Relaxed structures: Ca3TaN3

Films of Ca3TaN3 with (001) faces were cut to different thicknesses. Each has the bulk's composition, and bare surfaces. Indices refer to the conventional cell of the ordered crystal (Cmcm). The in-plane lattice was held at the bulk's, and all atoms relaxed.

Ca3TaN3 (Cmcm), relaxed in HSE06:
{"group": "Cmcm", "cell": {"a": 8.734, "b": 10.638, "c": 5.156}, "sites": [["Ca", "4c", 0, 0.1069, 0.75], ["Ca", "8g", 0.2193, 0.3891, 0.75], ["N", "4c", 0, 0.1262, 0.25], ["N", "8g", 0.2024, 0.3826, 0.25], ["Ta", "4c", 0, 0.308, 0.25]]}

The (001) surface of Ca3TaN3 (Cmcm), 5.1 Å film, relaxed in HSE06:
14
Lattice="6.8828 -0.012 0 -1.3254 6.754 0 0 0 15.549" pbc="T T F"
N 2.605 1.202 6.54
Ta 4.346 2.079 6.545
N 4.875 3.955 6.54
Ca -0.485 6.062 6.487
N 5.835 0.851 6.64
Ca 0.631 2.602 6.591
Ca 3.124 5.626 6.591
N -0.278 5.891 8.909
Ca 2.433 1.116 8.958
N 0.682 2.787 9.009
Ca 4.926 4.14 8.958
Ta 1.211 4.663 9.004
N 2.952 5.54 9.009
Ca 6.043 0.681 9.062

The (001) surface of Ca3TaN3 (Cmcm), 5.1 Å film, relaxed in PBEsol:
14
Lattice="6.8343 -0.0004 0 -1.3047 6.7086 0 0 0 15.549" pbc="T T F"
Ta 4.315 2.076 6.53
Ca -0.47 6.021 6.501
N 2.576 1.187 6.568
Ca 0.629 2.592 6.605
N 4.856 3.953 6.568
Ca 3.105 5.597 6.605
N 5.801 0.852 6.66
Ca 2.424 1.112 8.944
Ca 4.901 4.116 8.944
N -0.271 5.857 8.889
Ca 6 0.687 9.048
N 0.673 2.755 8.981
Ta 1.214 4.632 9.019
N 2.954 5.521 8.981

The (001) surface of Ca3TaN3 (Cmcm), 5.1 Å film, relaxed in r2SCAN:
14
Lattice="6.8837 -0.0066 0 -1.3203 6.7559 0 0 0 15.549" pbc="T T F"
Ta 4.349 2.083 6.523
Ca -0.484 6.067 6.488
N 2.603 1.2 6.555
Ca 0.63 2.605 6.597
N 4.882 3.965 6.555
Ca 3.126 5.634 6.597
N 5.839 0.854 6.655
N -0.276 5.895 8.894
Ca 2.437 1.115 8.952
N 0.681 2.785 8.994
Ca 4.934 4.144 8.952
Ta 1.214 4.666 9.026
N 2.96 5.549 8.994
Ca 6.048 0.682 9.061

The (001) surface of Ca3TaN3 (Cmcm), 7.6 Å film, relaxed in HSE06:
21
Lattice="6.8828 -0.012 0 -1.3254 6.754 0 0 0 18.098" pbc="T T F"
Ta 4.34 2.084 6.379
N 2.614 1.183 6.549
N 4.895 3.95 6.549
Ca -0.511 6.083 6.524
N 5.831 0.855 6.587
Ca 0.637 2.564 6.582
Ca 3.162 5.628 6.582
Ca 5.958 0.75 9.049
Ca 2.533 1.161 9.049
N 0.695 2.807 9.049
Ca 4.901 4.034 9.049
Ta 1.194 4.677 9.049
N 2.935 5.524 9.049
N -0.291 5.902 9.049
N 5.831 0.855 11.511
N 2.614 1.183 11.549
Ca 0.637 2.564 11.516
N 4.895 3.95 11.549
Ca 3.162 5.628 11.516
Ca -0.511 6.083 11.574
Ta 4.34 2.084 11.719

The (001) surface of Ca3TaN3 (Cmcm), 7.6 Å film, relaxed in PBEsol:
21
Lattice="6.8343 -0.0004 0 -1.3047 6.7086 0 0 0 18.098" pbc="T T F"
Ta 4.308 2.082 6.394
N 5.794 0.857 6.613
N 2.588 1.172 6.586
Ca 0.638 2.56 6.606
N 4.873 3.944 6.586
Ca 3.138 5.594 6.606
Ca -0.488 6.036 6.553
Ca 5.92 0.754 9.049
Ca 2.515 1.153 9.049
N 0.685 2.77 9.049
Ca 4.877 4.019 9.049
Ta 1.201 4.643 9.049
N 2.941 5.507 9.049
N -0.284 5.867 9.049
N 5.794 0.857 11.485
N 2.588 1.172 11.511
Ca 0.638 2.56 11.492
N 4.873 3.944 11.511
Ca 3.138 5.594 11.492
Ca -0.488 6.036 11.545
Ta 4.308 2.082 11.704

The (001) surface of Ca3TaN3 (Cmcm), 7.6 Å film, relaxed in r2SCAN:
21
Lattice="6.8837 -0.0066 0 -1.3203 6.7559 0 0 0 18.098" pbc="T T F"
Ta 4.344 2.087 6.374
Ca -0.504 6.083 6.529
N 5.835 0.858 6.6
N 2.615 1.187 6.569
Ca 0.638 2.569 6.587
N 4.897 3.956 6.569
Ca 3.164 5.632 6.587
Ca 5.962 0.753 9.049
Ca 2.531 1.159 9.049
N 0.694 2.804 9.049
Ca 4.909 4.043 9.049
Ta 1.198 4.68 9.049
N 2.943 5.533 9.049
N -0.29 5.907 9.049
N 5.835 0.858 11.498
N 2.615 1.187 11.529
Ca 0.638 2.569 11.511
N 4.897 3.956 11.529
Ca 3.164 5.632 11.511
Ca -0.504 6.083 11.569
Ta 4.344 2.087 11.724

The (001) surface of Ca3TaN3 (Cmcm), 10.2 Å film, relaxed in HSE06:
28
Lattice="6.8828 -0.012 0 -1.3254 6.754 0 0 0 20.647" pbc="T T F"
N 2.597 1.2 6.536
Ta 4.336 2.088 6.462
N 4.875 3.964 6.536
Ca -0.508 6.081 6.488
N 5.828 0.857 6.61
Ca 0.628 2.57 6.558
Ca 3.154 5.635 6.558
Ta 1.192 4.679 8.913
Ca 2.491 1.151 9.04
Ca 4.903 4.077 9.04
N -0.293 5.903 9.018
Ca 5.987 0.726 9.074
N 0.69 2.817 9.061
N 2.924 5.527 9.061
N 5.85 0.839 11.629
N 2.634 1.215 11.586
Ca 0.654 2.665 11.607
N 4.867 3.925 11.586
Ca 3.066 5.591 11.607
Ca -0.43 6.016 11.573
Ta 4.366 2.063 11.734
N -0.271 5.885 14.037
Ca 2.403 1.107 14.089
N 0.682 2.778 14.111
Ca 4.929 4.172 14.089
N 2.96 5.542 14.111
Ca 6.066 0.661 14.159
Ta 1.222 4.654 14.185

The (001) surface of Ca3TaN3 (Cmcm), 10.2 Å film, relaxed in PBEsol:
28
Lattice="6.8343 -0.0004 0 -1.3047 6.7086 0 0 0 20.647" pbc="T T F"
Ta 4.305 2.084 6.472
Ca -0.491 6.038 6.53
N 2.572 1.183 6.589
Ca 0.627 2.56 6.6
N 4.859 3.958 6.589
Ca 3.136 5.604 6.6
N 5.793 0.858 6.651
Ta 1.2 4.644 8.951
N -0.284 5.867 9.023
Ca 5.943 0.734 9.086
Ca 2.482 1.144 9.051
N 0.68 2.778 9.06
Ca 4.88 4.054 9.051
N 2.932 5.51 9.06
N 5.814 0.841 11.624
N 2.597 1.198 11.587
Ca 0.649 2.654 11.596
N 4.849 3.93 11.587
Ca 3.048 5.564 11.596
Ca -0.414 5.974 11.561
Ta 4.33 2.064 11.696
Ca 2.394 1.105 14.047
Ca 4.902 4.148 14.047
N -0.263 5.85 13.996
Ca 6.021 0.67 14.117
N 0.67 2.751 14.058
N 2.957 5.525 14.058
Ta 1.225 4.624 14.175

The (001) surface of Ca3TaN3 (Cmcm), 10.2 Å film, relaxed in r2SCAN:
28
Lattice="6.8837 -0.0066 0 -1.3203 6.7559 0 0 0 20.647" pbc="T T F"
Ta 4.339 2.091 6.445
Ca -0.506 6.084 6.502
N 5.832 0.86 6.631
N 2.598 1.198 6.562
Ca 0.628 2.572 6.573
N 4.883 3.97 6.562
Ca 3.158 5.642 6.573
Ta 1.197 4.681 8.934
Ca 2.494 1.15 9.043
Ca 4.91 4.082 9.043
N -0.291 5.908 9.019
Ca 5.989 0.731 9.079
N 0.688 2.812 9.056
N 2.935 5.537 9.056
N 5.854 0.842 11.628
N 2.629 1.212 11.591
Ca 0.653 2.667 11.604
N 4.875 3.938 11.591
Ca 3.07 5.599 11.604
Ca -0.425 6.018 11.568
Ta 4.366 2.069 11.713
N -0.268 5.889 14.016
Ca 6.069 0.665 14.145
Ca 2.405 1.108 14.074
N 0.68 2.779 14.085
Ca 4.935 4.177 14.074
N 2.965 5.551 14.085
Ta 1.224 4.659 14.202

The (001) surface of Ca3TaN3 (Cmcm), 12.7 Å film, relaxed in HSE06:
35
Lattice="6.8828 -0.012 0 -1.3254 6.754 0 0 0 23.196" pbc="T T F"
Ta 4.34 2.084 6.379
N 2.607 1.188 6.516
Ca 0.632 2.565 6.549
N 4.889 3.956 6.516
Ca 3.16 5.632 6.549
Ca -0.51 6.082 6.477
N 5.832 0.854 6.579
Ca 5.982 0.731 9.037
Ca 2.509 1.153 9.006
N 0.696 2.809 9.038
Ca 4.905 4.059 9.006
Ta 1.196 4.675 8.962
N 2.933 5.523 9.038
N -0.289 5.9 9.018
N 5.849 0.84 11.598
N 2.621 1.204 11.598
Ta 4.355 2.072 11.598
Ca 0.652 2.622 11.598
N 4.875 3.939 11.598
Ca 3.108 5.601 11.598
Ca -0.461 6.042 11.598
Ca 5.982 0.731 14.159
Ca 2.509 1.153 14.19
N 0.696 2.809 14.158
Ca 4.905 4.059 14.19
Ta 1.196 4.675 14.234
N 2.933 5.523 14.158
N -0.289 5.9 14.178
N 5.832 0.854 16.617
Ca 0.632 2.565 16.647
Ca 3.16 5.632 16.647
N 2.607 1.188 16.68
N 4.889 3.956 16.68
Ca -0.51 6.082 16.719
Ta 4.34 2.084 16.817

The (001) surface of Ca3TaN3 (Cmcm), 12.7 Å film, relaxed in PBEsol:
35
Lattice="6.8343 -0.0004 0 -1.3047 6.7086 0 0 0 23.196" pbc="T T F"
Ta 4.308 2.082 6.42
Ca -0.489 6.036 6.538
N 5.794 0.857 6.634
N 2.583 1.174 6.585
Ca 0.632 2.559 6.603
N 4.87 3.949 6.585
Ca 3.138 5.599 6.603
Ca 2.492 1.145 9.037
Ca 4.882 4.044 9.037
Ta 1.205 4.64 9.002
N -0.28 5.864 9.039
Ca 5.94 0.736 9.065
N 0.684 2.771 9.058
N 2.94 5.508 9.058
N 5.809 0.845 11.598
N 2.589 1.189 11.598
Ta 4.319 2.073 11.598
Ca 0.648 2.617 11.598
N 4.856 3.94 11.598
Ca 3.084 5.572 11.598
Ca -0.441 5.996 11.598
Ca 5.94 0.736 14.131
N 0.684 2.771 14.138
N 2.94 5.508 14.138
Ca 2.492 1.145 14.159
Ca 4.882 4.044 14.159
Ta 1.205 4.64 14.194
N -0.28 5.864 14.157
N 5.794 0.857 16.562
N 2.583 1.174 16.61
Ca 0.632 2.559 16.593
N 4.87 3.949 16.61
Ca 3.138 5.599 16.593
Ca -0.489 6.036 16.658
Ta 4.308 2.082 16.776

The (001) surface of Ca3TaN3 (Cmcm), 12.7 Å film, relaxed in r2SCAN:
35
Lattice="6.8837 -0.0066 0 -1.3203 6.7559 0 0 0 23.196" pbc="T T F"
Ta 4.343 2.088 6.382
N 2.608 1.189 6.547
N 4.894 3.963 6.547
Ca -0.505 6.084 6.491
N 5.835 0.858 6.604
Ca 0.632 2.569 6.564
Ca 3.163 5.639 6.564
Ca 5.985 0.734 9.047
Ca 2.508 1.151 9.017
N 0.694 2.804 9.042
Ca 4.912 4.068 9.017
Ta 1.202 4.677 8.976
N 2.943 5.533 9.042
N -0.287 5.904 9.024
N 5.852 0.844 11.598
N 2.618 1.205 11.598
Ta 4.356 2.077 11.598
Ca 0.652 2.628 11.598
N 4.88 3.949 11.598
Ca 3.109 5.607 11.598
Ca -0.454 6.041 11.598
Ca 5.985 0.734 14.149
Ca 2.508 1.151 14.179
N 0.694 2.804 14.154
Ca 4.912 4.068 14.179
Ta 1.202 4.677 14.22
N 2.943 5.533 14.154
N -0.287 5.904 14.172
N 5.835 0.858 16.592
N 2.608 1.189 16.649
Ca 0.632 2.569 16.632
N 4.894 3.963 16.649
Ca 3.163 5.639 16.632
Ca -0.505 6.084 16.705
Ta 4.343 2.088 16.814
